Relaxed structures from a DFT study of one Rh atom on free-standing monolayer 1H-MoS2 with Re in place of one Mo

They can include metastable forms and reference structures, such as a clean host or a free molecule. Learned potentials proposed many of the starting structures, and made any amorphous part.

A slab (Mo26ReRhS54, net moment 2 μB), relaxed in r2SCAN+rVV10:
82
Lattice="14.2758 8.2421 0 -14.2758 8.2421 0 0 0 17" pbc="T T F"
S -3.163 1.845 6.422
S -0.02 1.817 6.437
S 3.173 1.831 6.369
S -1.587 4.545 6.426
S -7.929 4.58 6.368
S -4.757 4.577 6.385
S 1.576 4.566 6.385
S 4.753 4.577 6.366
S 7.931 4.583 6.362
S -12.702 7.339 6.378
S -9.519 7.328 6.366
S -6.341 7.324 6.369
S -3.17 7.32 6.372
S -0.006 7.318 6.37
S 3.164 7.316 6.367
S 6.341 7.328 6.365
S 9.517 7.334 6.369
S 12.706 7.354 6.401
S -7.927 10.073 6.361
S -4.752 10.078 6.363
S -1.586 10.073 6.365
S 1.581 10.072 6.361
S 4.752 10.071 6.363
S 7.928 10.076 6.372
S -3.164 12.836 6.367
S -0.003 12.826 6.364
S 3.169 12.825 6.363
Mo 1.601 2.736 7.945
Mo -9.52 5.495 7.921
Mo -6.349 5.497 7.932
Mo -3.183 5.503 7.946
Mo 0.006 5.503 7.945
Mo 3.17 5.487 7.93
Mo 6.343 5.494 7.919
Mo 9.515 5.498 7.921
Re -14.249 8.226 7.945
Mo -11.102 8.241 7.928
Mo -7.93 8.245 7.921
Mo -4.756 8.249 7.923
Mo -1.587 8.245 7.928
Mo 1.581 8.243 7.922
Mo 4.751 8.239 7.92
Mo 7.924 8.241 7.927
Mo 11.086 8.236 7.948
Mo -9.51 10.987 7.922
Mo -6.341 10.992 7.917
Mo -3.168 10.998 7.92
Mo -0.001 10.992 7.92
Mo 3.165 10.99 7.917
Mo 6.334 10.987 7.923
Mo 9.495 10.992 7.946
Mo -1.579 13.745 7.93
Mo 1.585 13.74 7.922
Mo -1.585 2.731 7.977
S -4.768 4.583 9.499
S 1.588 4.574 9.496
S 4.763 4.576 9.48
S 7.929 4.578 9.475
S -9.513 7.325 9.479
S -6.345 7.333 9.48
S -3.178 7.343 9.49
S 0.002 7.342 9.49
S 3.168 7.324 9.479
S 6.335 7.323 9.478
S 9.499 7.314 9.491
S 12.71 7.342 9.48
S -11.079 10.069 9.492
S -7.922 10.075 9.477
S -4.755 10.082 9.476
S -1.586 10.08 9.478
S 1.583 10.075 9.476
S 4.746 10.071 9.476
S 7.904 10.069 9.491
S -3.17 12.829 9.479
S 0.002 12.819 9.482
S 3.17 12.82 9.476
S 6.337 12.82 9.481
S 1.589 15.564 9.483
S 0.094 1.762 9.591
S -1.585 4.677 9.588
S 11.001 10.016 9.593
Rh -1.573 2.729 10.639

A slab (Mo26ReRhS54, net moment 2 μB), relaxed in r2SCAN+rVV10:
82
Lattice="14.2758 8.2421 0 -14.2758 8.2421 0 0 0 17" pbc="T T F"
S -3.172 1.83 6.39
S -0.001 1.786 6.446
S 3.169 1.83 6.391
S -7.937 4.581 6.373
S -4.76 4.575 6.373
S -1.584 4.568 6.379
S 1.581 4.568 6.379
S 4.757 4.575 6.374
S 7.934 4.582 6.373
S -12.73 7.349 6.446
S -9.529 7.329 6.379
S -6.348 7.327 6.369
S -3.172 7.324 6.369
S -0.001 7.321 6.373
S 3.17 7.324 6.37
S 6.346 7.326 6.37
S 9.527 7.329 6.379
S 12.727 7.349 6.446
S -7.935 10.076 6.373
S -4.758 10.076 6.369
S -1.584 10.076 6.374
S 1.582 10.075 6.374
S 4.756 10.076 6.37
S 7.933 10.075 6.374
S -3.166 12.83 6.379
S -0.002 12.824 6.39
S 3.164 12.829 6.379
Mo -4.764 2.75 7.938
Mo 4.762 2.749 7.939
Mo -9.519 5.496 7.936
Mo -6.347 5.496 7.927
Mo -3.174 5.495 7.929
Mo -0.001 5.493 7.936
Mo 3.171 5.495 7.929
Mo 6.344 5.496 7.928
Mo 9.517 5.496 7.936
Mo -7.932 8.242 7.929
Mo -4.76 8.242 7.924
Mo -1.588 8.241 7.927
Mo 1.586 8.241 7.928
Mo 4.757 8.242 7.925
Mo 7.929 8.242 7.929
Mo -6.344 10.99 7.927
Mo -3.173 10.99 7.929
Mo -0.001 10.985 7.939
Mo 3.171 10.989 7.929
Mo 6.342 10.99 7.928
Re -0.001 0 7.974
Mo -1.598 2.752 7.953
Mo 1.595 2.752 7.953
Mo -11.095 8.248 7.953
Mo 11.092 8.248 7.953
Mo -1.587 13.725 7.953
Mo 1.585 13.725 7.953
S -3.185 1.838 9.508
S 3.182 1.838 9.508
S -7.93 4.578 9.485
S -4.763 4.585 9.487
S -1.594 4.593 9.497
S 1.591 4.593 9.497
S 4.761 4.584 9.488
S 7.928 4.577 9.486
S -9.502 7.325 9.497
S -6.343 7.328 9.482
S -3.176 7.328 9.482
S -0.001 7.329 9.486
S 3.173 7.328 9.483
S 6.341 7.327 9.483
S 9.5 7.325 9.497
S -7.925 10.074 9.488
S -4.76 10.071 9.482
S -1.59 10.068 9.487
S 1.588 10.068 9.488
S 4.758 10.071 9.483
S 7.923 10.074 9.488
S -3.183 12.809 9.497
S -0.001 12.808 9.508
S 3.181 12.809 9.497
S -0.001 1.942 9.602
S -12.595 7.271 9.602
S 12.593 7.272 9.601
Rh 0 0 10.631

A slab (Mo26ReRhS54, net moment 2 μB), relaxed in r2SCAN+rVV10:
82
Lattice="14.2758 8.2421 0 -14.2758 8.2421 0 0 0 17" pbc="T T F"
S -3.171 1.841 6.494
S 3.169 1.842 6.494
S -4.771 4.584 6.469
S -1.583 4.551 6.488
S 1.581 4.551 6.488
S 4.769 4.584 6.469
S -9.526 7.32 6.502
S -6.347 7.332 6.472
S -3.176 7.318 6.471
S -0.001 7.311 6.476
S 3.174 7.318 6.471
S 6.345 7.332 6.472
S 9.524 7.32 6.502
S -7.919 10.081 6.476
S -4.739 10.09 6.492
S -1.594 10.072 6.501
S 1.592 10.072 6.501
S 4.737 10.09 6.492
S 7.917 10.081 6.476
S -6.316 12.831 6.493
S 6.314 12.831 6.492
S -0.001 1.749 6.583
S -0.001 12.847 6.648
S -3.114 12.853 6.575
S 3.112 12.853 6.575
S -1.54 15.555 6.655
S 1.538 15.555 6.655
Mo -4.775 2.762 8.033
Mo 4.773 2.762 8.033
Mo -6.353 5.501 8.031
Mo -3.178 5.487 8.029
Mo -0.001 5.483 8.039
Mo 3.176 5.487 8.029
Mo 6.351 5.501 8.031
Mo -4.758 8.24 8.031
Mo -1.593 8.22 8.034
Mo 1.591 8.22 8.034
Mo 4.756 8.24 8.031
Mo -7.923 8.25 8.036
Mo 7.92 8.25 8.036
Mo -6.338 10.994 8.042
Mo 6.335 10.994 8.042
Mo -1.596 2.748 8.074
Mo 1.594 2.748 8.074
Mo -9.519 5.499 8.08
Mo 9.517 5.499 8.08
Mo -11.073 8.275 8.059
Mo 11.071 8.275 8.059
Mo -0.001 10.931 8.066
Mo -3.17 10.981 8.079
Mo 3.167 10.981 8.079
Re -0.001 0.013 8.205
Mo -1.59 13.732 8.224
Mo 1.588 13.732 8.224
S -3.215 1.871 9.615
S 3.213 1.871 9.615
S -7.918 4.577 9.607
S -4.771 4.59 9.587
S -1.594 4.592 9.604
S 1.591 4.592 9.604
S 4.768 4.589 9.587
S 7.916 4.577 9.607
S -9.482 7.347 9.614
S -6.341 7.33 9.588
S -3.181 7.312 9.587
S -0.001 7.311 9.59
S 3.178 7.312 9.587
S 6.338 7.33 9.588
S 9.48 7.347 9.614
S -1.598 10.016 9.617
S 1.596 10.016 9.617
S -7.922 10.081 9.592
S -4.77 10.059 9.607
S 4.768 10.059 9.606
S 7.92 10.081 9.592
S -0.001 1.864 9.665
S -3.217 12.793 9.686
S 3.215 12.793 9.686
S -12.525 7.451 9.792
S 12.523 7.451 9.792
S -0.001 12.598 9.798
Rh -0.001 14.659 10.531

A slab (Mo26ReRhS54, net moment 2 μB), relaxed in r2SCAN+rVV10:
82
Lattice="14.2758 8.2421 0 -14.2758 8.2421 0 0 0 17" pbc="T T F"
S -0.058 1.957 6.93
S 4.676 4.528 6.945
S 7.831 4.527 6.939
S -4.734 4.572 6.941
S -1.628 4.678 6.916
S 1.542 4.743 6.872
S -12.393 7.213 6.923
S -9.223 7.164 6.858
S 9.294 7.241 6.895
S -6.239 7.294 6.931
S 6.234 7.269 6.932
S 12.399 7.263 6.936
S -3.154 7.38 6.93
S -0.032 7.407 6.937
S 3.123 7.364 6.935
S -7.959 10.032 6.945
S 4.755 10.04 6.934
S 7.901 10.014 6.94
S -4.783 10.08 6.939
S -1.596 10.14 6.944
S 1.569 10.118 6.943
S 6.441 12.726 6.931
S -3.268 12.808 6.938
S 3.268 12.761 6.939
S -11.194 9.963 7.019
S 11.011 10.071 6.969
S -0.017 12.907 6.968
Mo -1.674 2.915 8.5
Mo 1.535 3.068 8.5
Mo 6.249 5.447 8.5
Mo -6.288 5.462 8.5
Mo 3.112 5.543 8.5
Mo 9.388 5.456 8.5
Mo -3.172 5.559 8.5
Mo -0.037 5.584 8.5
Mo -10.659 7.955 8.5
Mo 10.767 8.14 8.5
Mo -7.805 8.174 8.5
Mo 4.704 8.228 8.5
Mo 7.8 8.17 8.5
Mo -4.721 8.255 8.5
Mo -1.599 8.311 8.5
Mo 1.553 8.292 8.5
Rh 13.307 8.62 8.5
Re -12.95 8.825 8.5
Mo -9.562 10.936 8.5
Mo 6.355 10.923 8.5
Mo -6.392 10.955 8.5
Mo -3.217 11.005 8.5
Mo 3.2 10.965 8.5
Mo 9.469 10.979 8.5
Mo -0.008 11.053 8.5
Mo 4.909 13.64 8.5
Mo -1.703 13.71 8.5
Mo 1.709 13.686 8.5
S -11.194 9.963 9.981
S 11.011 10.071 10.031
S -0.017 12.907 10.032
S -0.058 1.958 10.071
S 4.676 4.528 10.054
S 7.831 4.527 10.061
S -4.734 4.572 10.059
S -1.628 4.679 10.084
S 1.542 4.744 10.128
S -12.393 7.213 10.077
S -9.222 7.164 10.142
S 9.293 7.241 10.105
S -6.239 7.294 10.069
S 6.234 7.269 10.067
S 12.398 7.263 10.064
S -3.154 7.38 10.069
S -0.032 7.407 10.062
S 3.123 7.364 10.065
S -7.959 10.032 10.054
S 4.755 10.04 10.066
S 7.901 10.014 10.059
S -4.783 10.079 10.06
S -1.596 10.14 10.056
S 1.569 10.118 10.057
S 6.441 12.726 10.068
S -3.268 12.808 10.062
S 3.268 12.761 10.061

A slab (Mo26ReRhS54), relaxed in r2SCAN+rVV10:
82
Lattice="14.2758 8.2421 0 -14.2758 8.2421 0 0 0 17" pbc="T T F"
S -3.444 12.684 6.569
S 3.441 12.684 6.569
S -0.001 12.879 6.648
S -1.774 15.454 6.644
S 1.772 15.454 6.644
S -7.802 4.551 6.738
S 7.8 4.551 6.738
S -4.866 10.027 6.725
S 4.864 10.027 6.725
S -1.614 10.077 6.681
S 1.612 10.077 6.681
S -4.692 4.575 6.809
S 4.689 4.575 6.809
S -9.491 7.333 6.776
S -6.355 7.312 6.765
S -3.182 7.348 6.768
S 3.18 7.347 6.767
S 6.352 7.312 6.765
S 9.489 7.333 6.776
S -0.001 7.36 6.777
S -8.029 10.074 6.791
S 8.026 10.074 6.791
S -3.047 1.887 6.914
S 3.045 1.887 6.914
S -1.563 4.625 6.902
S 1.56 4.625 6.902
S -0.001 1.932 7.106
Mo -1.992 13.554 8.141
Mo 1.989 13.554 8.141
Re -0.001 14.973 8.121
Mo -3.263 10.959 8.244
Mo -0.001 11.024 8.183
Mo 3.261 10.959 8.244
Mo -9.409 5.431 8.272
Mo 9.406 5.431 8.272
Mo -6.296 5.492 8.335
Mo 6.293 5.492 8.335
Mo -11.075 8.238 8.349
Mo -7.933 8.23 8.332
Mo -4.792 8.248 8.311
Mo 4.789 8.248 8.311
Mo 7.931 8.23 8.332
Mo 11.073 8.238 8.349
Mo -1.598 8.312 8.301
Mo 1.595 8.312 8.301
Mo -6.417 10.977 8.311
Mo 6.414 10.977 8.311
Mo -4.708 2.767 8.397
Mo 4.705 2.767 8.396
Mo -3.177 5.578 8.379
Mo -0.001 5.627 8.421
Mo 3.175 5.578 8.379
Mo -1.547 2.917 8.591
Mo 1.544 2.917 8.591
Rh -0.002 0.687 9.048
S -0.001 12.993 9.608
S -4.808 10.07 9.85
S -1.579 10.178 9.792
S 1.577 10.178 9.792
S -7.864 4.556 9.873
S -4.742 4.614 9.932
S 4.74 4.614 9.932
S 7.861 4.556 9.873
S -9.489 7.274 9.868
S -6.345 7.328 9.888
S 6.342 7.328 9.888
S 9.486 7.274 9.868
S -3.184 7.437 9.89
S 3.182 7.436 9.89
S -0.001 7.493 9.903
S -7.955 10.059 9.901
S 4.806 10.07 9.85
S 7.952 10.059 9.901
S -3.336 12.736 9.858
S 3.334 12.736 9.858
S -1.616 15.535 9.864
S 1.613 15.535 9.864
S -1.628 4.829 10.013
S 1.625 4.828 10.013
S -11.091 10.057 9.989
S 11.089 10.057 9.989
S -0.001 2.473 10.431

A slab (Mo26ReRhS54), relaxed in r2SCAN+rVV10:
82
Lattice="14.2758 8.2421 0 -14.2758 8.2421 0 0 0 17" pbc="T T F"
S -0.013 2.177 5.93
S 1.599 4.71 6.139
S 3.21 12.8 6.118
S -7.944 4.598 6.198
S -4.782 4.599 6.194
S 4.759 4.585 6.19
S 7.934 4.585 6.229
S -1.631 4.701 6.155
S -9.611 7.349 6.215
S -6.402 7.347 6.218
S 6.374 7.328 6.205
S 9.566 7.329 6.244
S -3.218 7.378 6.211
S -0.026 7.398 6.186
S 3.184 7.371 6.184
S -11.138 10.043 6.179
S -7.966 10.074 6.214
S -4.794 10.087 6.227
S -1.603 10.09 6.24
S 1.563 10.09 6.202
S 4.79 10.071 6.177
S 7.948 10.074 6.2
S 11.107 10.054 6.186
S -0.064 12.766 6.224
S -3.176 12.821 6.251
S 1.473 15.524 6.252
S -1.503 15.57 6.355
Rh 0.055 0.442 7.478
Mo 1.55 2.858 7.646
Mo 4.711 2.748 7.743
Mo -4.744 2.763 7.745
Mo -1.567 2.844 7.659
Mo -3.208 5.541 7.748
Mo 3.178 5.54 7.73
Mo -0.011 5.568 7.715
Mo 1.583 8.265 7.75
Mo 4.778 8.257 7.746
Mo 3.191 10.975 7.722
Mo 6.352 10.998 7.746
Mo 1.574 13.574 7.721
Mo 4.722 13.746 7.745
Mo -6.37 5.506 7.759
Mo 6.336 5.499 7.763
Mo 9.518 5.494 7.803
Mo -11.243 8.19 7.753
Mo -8.007 8.248 7.773
Mo 11.154 8.244 7.8
Mo -4.81 8.259 7.778
Mo -1.613 8.263 7.776
Mo 7.952 8.25 7.771
Mo -6.382 10.993 7.781
Mo -3.208 10.984 7.797
Mo -0.003 10.986 7.797
Mo -1.606 13.647 7.867
S -0.003 1.946 9.192
S 3.067 1.827 9.255
S -3.114 1.876 9.28
S -4.771 4.591 9.308
S -1.593 4.632 9.265
S 1.577 4.636 9.26
S 4.726 4.582 9.302
S 7.899 4.585 9.337
S -9.638 7.325 9.316
S -6.408 7.331 9.324
S -3.212 7.345 9.326
S 6.349 7.335 9.315
S 9.532 7.347 9.343
S -0.004 7.352 9.31
S 3.183 7.351 9.299
S -8 10.08 9.322
S -4.81 10.07 9.346
S -1.605 10.071 9.35
S 1.62 10.071 9.314
S 4.773 10.081 9.299
S 7.947 10.096 9.309
S 3.182 12.786 9.291
S 6.32 12.832 9.303
Re 0.601 15.244 9.319
S -3.233 12.769 9.385
S 0.01 12.841 9.474
S -1.695 15.406 9.537
S -12.6 7.433 11.07

A slab (Mo26ReRhS54), relaxed in r2SCAN+rVV10:
82
Lattice="14.2758 8.2421 0 -14.2758 8.2421 0 0 0 17" pbc="T T F"
Rh -0.015 0.008 6.368
S -0.014 1.949 7.398
S -12.609 7.279 7.398
S 12.581 7.279 7.398
S -3.198 1.846 7.492
S 3.17 1.845 7.492
S -7.942 4.585 7.515
S -4.776 4.592 7.513
S -1.606 4.601 7.503
S 1.579 4.601 7.503
S 4.748 4.592 7.513
S 7.915 4.585 7.516
S -9.515 7.331 7.503
S -6.356 7.335 7.519
S -3.189 7.335 7.519
S -0.014 7.337 7.515
S 3.161 7.335 7.519
S 6.328 7.335 7.519
S 9.488 7.332 7.503
S -7.938 10.081 7.513
S -4.773 10.078 7.519
S -1.603 10.075 7.514
S 1.576 10.075 7.514
S 4.745 10.078 7.519
S 7.911 10.081 7.513
S -3.196 12.816 7.503
S -0.014 12.815 7.492
S 3.168 12.816 7.503
Re -0.014 0.007 9.025
Mo -1.61 2.76 9.046
Mo 1.582 2.76 9.046
Mo -11.108 8.255 9.046
Mo 11.08 8.255 9.047
Mo -1.599 13.733 9.047
Mo 1.572 13.733 9.046
Mo -4.776 2.757 9.062
Mo 4.749 2.757 9.062
Mo -9.532 5.503 9.064
Mo -6.359 5.503 9.074
Mo -3.187 5.502 9.072
Mo -0.014 5.501 9.065
Mo 3.159 5.502 9.072
Mo 6.332 5.503 9.074
Mo 9.505 5.503 9.065
Mo -7.945 8.25 9.072
Mo -4.772 8.249 9.077
Mo -1.6 8.248 9.074
Mo 1.573 8.248 9.074
Mo 4.745 8.249 9.077
Mo 7.917 8.25 9.072
Mo -6.357 10.997 9.074
Mo -3.186 10.996 9.072
Mo -0.014 10.992 9.062
Mo 3.159 10.997 9.072
Mo 6.33 10.997 9.074
S -3.184 1.838 10.609
S -0.014 1.794 10.553
S 3.156 1.837 10.609
S -7.95 4.589 10.628
S -4.772 4.582 10.627
S -1.596 4.575 10.621
S 1.568 4.575 10.621
S 4.745 4.582 10.627
S 7.922 4.589 10.628
S -9.543 7.336 10.621
S -6.362 7.334 10.632
S -3.185 7.331 10.632
S -0.014 7.328 10.628
S 3.157 7.331 10.632
S 6.334 7.334 10.632
S 9.515 7.336 10.621
S -12.743 7.356 10.553
S 12.715 7.357 10.553
S -7.948 10.083 10.627
S -4.771 10.083 10.632
S -1.597 10.083 10.627
S 1.569 10.083 10.627
S 4.743 10.083 10.632
S 7.921 10.083 10.627
S -3.178 12.838 10.621
S -0.014 12.831 10.609
S 3.151 12.837 10.621

A slab (Mo26ReRhS54, net moment 2 μB), relaxed in r2SCAN+rVV10:
82
Lattice="14.2758 8.2421 0 -14.2758 8.2421 0 0 0 17" pbc="T T F"
S -7.929 4.577 6.476
S -4.742 4.576 6.5
S 1.593 4.565 6.502
S 4.787 4.576 6.476
S -9.528 7.326 6.489
S -6.336 7.323 6.471
S -3.153 7.29 6.492
S 0.009 7.285 6.492
S 3.192 7.312 6.472
S 6.384 7.326 6.492
S -1.571 10.049 6.476
S -11.08 10.056 6.495
S -7.905 10.071 6.47
S -4.737 10.062 6.472
S 1.601 10.051 6.469
S 4.765 10.066 6.471
S 7.941 10.059 6.501
S -6.306 12.832 6.493
S -3.158 12.821 6.502
S 0.025 12.808 6.494
S 3.166 12.829 6.489
S -3.135 1.808 6.647
S -1.573 4.501 6.574
S -12.745 7.357 6.583
S 9.589 7.351 6.574
S -0.019 1.787 6.655
S 12.717 7.364 6.655
Mo -9.512 5.491 8.04
Mo -6.346 5.5 8.035
Mo 3.2 5.489 8.036
Mo 6.368 5.489 8.042
Mo -7.92 8.24 8.03
Mo -4.745 8.232 8.032
Mo -1.571 8.223 8.041
Mo 1.603 8.223 8.031
Mo 4.773 8.234 8.032
Mo -9.481 10.986 8.033
Mo -6.32 10.983 8.032
Mo -3.155 10.968 8.036
Mo 0.02 10.959 8.033
Mo 3.179 10.979 8.03
Mo 6.338 10.986 8.035
Mo 1.646 2.748 8.059
Mo -4.794 2.767 8.065
Mo -3.166 5.485 8.078
Mo 0.019 5.481 8.079
Mo -11.083 8.239 8.075
Mo 7.941 8.239 8.079
Mo -4.739 13.726 8.08
Mo -1.557 13.683 8.059
Mo 1.597 13.719 8.075
Mo -1.574 2.742 8.223
Re -14.249 8.225 8.205
Mo 11.112 8.232 8.223
S -7.929 4.577 9.591
S -4.788 4.607 9.617
S 1.638 4.59 9.614
S 4.785 4.573 9.592
S -9.488 7.315 9.605
S -6.338 7.33 9.587
S -3.165 7.333 9.606
S 0.021 7.329 9.607
S 3.193 7.319 9.588
S 6.342 7.315 9.606
S 1.605 10.049 9.587
S -11.033 10.08 9.615
S -7.901 10.068 9.588
S -4.743 10.058 9.588
S -1.569 10.051 9.592
S 4.758 10.065 9.587
S 7.891 10.083 9.617
S -6.338 12.8 9.607
S -3.157 12.77 9.614
S 0.029 12.755 9.615
S 3.196 12.799 9.605
S -1.574 4.62 9.685
S -12.647 7.3 9.666
S 9.486 7.293 9.686
S 0.206 1.903 9.791
S 10.925 10.175 9.797
S -1.546 15.353 9.791
Rh -1.565 0.903 10.531
